Relaxed crystal structures

DyNiGe2 (Cmcm), relaxed in r2SCAN:
{"group": "Cmcm", "cell": {"a": 4.08, "b": 16.616, "c": 4.118}, "sites": [["Dy", "4c", 0, 0.1081, 0.25], ["Ni", "4c", 0, 0.3212, 0.25], ["Ge", "4c", 0, 0.4582, 0.25], ["Ge", "4c", 0, 0.7492, 0.25]]}

LaPdGe2 (Cmcm), relaxed in r2SCAN:
{"group": "Cmcm", "cell": {"a": 4.399, "b": 17.436, "c": 4.419}, "sites": [["La", "4c", 0, 0.1081, 0.25], ["Pd", "4c", 0, 0.3221, 0.25], ["Ge", "4c", 0, 0.4637, 0.25], ["Ge", "4c", 0, 0.7492, 0.25]]}

YPdGe2 (Immm), relaxed in r2SCAN:
{"group": "Immm", "cell": {"a": 4.292, "b": 8.723, "c": 16.499}, "sites": [["Y", "4i", 0, 0, 0.2995], ["Y", "4h", 0, 0.243, 0.5], ["Pd", "8l", 0, 0.2485, 0.1475], ["Ge", "4i", 0, 0, 0.0732], ["Ge", "4j", 0.5, 0, 0.4265], ["Ge", "8l", 0, 0.3499, 0.3002]]}

AcNiGe2 (Cmcm), relaxed in r2SCAN:
{"group": "Cmcm", "cell": {"a": 4.456, "b": 17.192, "c": 4.325}, "sites": [["Ac", "4c", 0, 0.1091, 0.25], ["Ni", "4c", 0, 0.3158, 0.25], ["Ge", "4c", 0, 0.4562, 0.25], ["Ge", "4c", 0, 0.7495, 0.25]]}

LaPtGe2 (Immm), relaxed in r2SCAN:
{"group": "Immm", "cell": {"a": 4.503, "b": 8.889, "c": 16.688}, "sites": [["La", "4i", 0, 0, 0.296], ["La", "4h", 0, 0.2429, 0.5], ["Pt", "8l", 0, 0.2453, 0.1497], ["Ge", "4i", 0, 0, 0.0738], ["Ge", "4j", 0.5, 0, 0.4258], ["Ge", "8l", 0, 0.3493, 0.3022]]}

AcNiGe2 (I41/amd), relaxed in r2SCAN:
{"group": "I4_1/amd", "origin": 1, "cell": {"a": 4.381, "c": 34.478}, "sites": [["Ac", "8e", 0, 0, 0.3205], ["Ni", "8e", 0, 0, 0.2169], ["Ge", "8e", 0, 0, 0.1468], ["Ge", "4a", 0, 0, 0], ["Ge", "4b", 0, 0, 0.5]]}

AcPdGe2 (Immm), relaxed in r2SCAN:
{"group": "Immm", "cell": {"a": 4.606, "b": 9.057, "c": 17.132}, "sites": [["Ac", "4i", 0, 0, 0.294], ["Ac", "4h", 0, 0.245, 0.5], ["Pd", "8l", 0, 0.2444, 0.1485], ["Ge", "4i", 0, 0, 0.0743], ["Ge", "4j", 0.5, 0, 0.4268], ["Ge", "8l", 0, 0.3522, 0.3095]]}

AcNiGe2 (Cmcm), relaxed in r2SCAN:
{"group": "Cmcm", "cell": {"a": 4.389, "b": 17.718, "c": 4.317}, "sites": [["Ac", "4c", 0, 0.1095, 0.25], ["Ge", "4c", 0, 0.3079, 0.25], ["Ge", "4c", 0, 0.4607, 0.25], ["Ni", "4c", 0, 0.7485, 0.25]]}

AcNiGe2 (Pmmn), relaxed in r2SCAN:
{"group": "Pmmn", "origin": 2, "cell": {"a": 4.426, "b": 4.315, "c": 17.438}, "sites": [["Ac", "2a", 0.25, 0.25, 0.8604], ["Ac", "2b", 0.25, 0.75, 0.6426], ["Ni", "2a", 0.25, 0.25, 0.0644], ["Ni", "2a", 0.25, 0.25, 0.4992], ["Ge", "2b", 0.25, 0.75, 0.0001], ["Ge", "2a", 0.25, 0.25, 0.2032], ["Ge", "2b", 0.25, 0.75, 0.2873], ["Ge", "2b", 0.25, 0.75, 0.4409]]}
